Relaxed surfaces of ZrS (P-6m2)

Miller indices refer to the conventional cell with roughly a = 3.5 Å, c = 3.5 Å. A slab's termination, or an adsorbate's site, needn't be the most stable one. Unless it was free, the lattice is the bulk crystal's, which may come from another functional.

A (10-11) slab (4 S and 4 Zr atoms), relaxed in RPBE with the first 4 atoms held:
8
Lattice="3.4756 0 0 1.7378 4.6045 0 0 0 22.2131" pbc="T T F"
S 1.738 0.698 6.226
Zr 3.476 2.566 6.743
S 1.738 3.3 8.528
Zr 1.738 0.669 8.907
S 3.476 1.345 10.802
Zr 1.738 3.328 11.238
S 3.476 3.974 13.214
Zr 3.476 1.371 13.337

A (10-11) slab (4 S and 4 Zr atoms), relaxed in RPBE with the first 4 atoms held:
8
Lattice="3.4756 0 0 1.7378 4.6045 0 0 0 22.2131" pbc="T T F"
Zr 3.476 1.34 6.385
S 3.476 3.942 6.532
Zr 1.738 3.306 8.528
S 3.476 1.332 8.907
Zr 1.738 0.675 10.858
S 1.738 3.278 11.177
Zr 3.476 2.568 12.984
S 1.738 0.699 13.519

A (10-11) slab with O added as an adsorbate (1 O, 12 S and 12 Zr atoms), relaxed in RPBE with the first 12 atoms held:
25
Lattice="5.2134 4.6045 0 -5.2134 4.6045 0 0 0 22.2131" pbc="T T F"
S -3.476 5.303 6.226
S 0 5.303 6.226
S 3.476 5.303 6.226
Zr 0 2.566 6.743
Zr -1.738 7.171 6.743
Zr 1.738 7.171 6.743
S -1.738 3.3 8.528
S 1.738 3.3 8.528
S 0 7.904 8.528
Zr -3.476 5.274 8.907
Zr 0 5.274 8.907
Zr 3.476 5.274 8.907
S 0.012 1.33 10.822
S -1.749 5.935 10.822
S 1.738 5.952 10.786
Zr -1.724 3.312 11.206
Zr 1.738 3.33 11.238
Zr -0.017 7.916 11.207
S -3.475 3.821 13.045
S -0.037 3.999 13.196
S 3.513 3.998 13.197
Zr 1.737 5.912 13.319
Zr 0.214 1.368 13.48
Zr -1.95 5.972 13.478
O 1.737 1.656 14.749
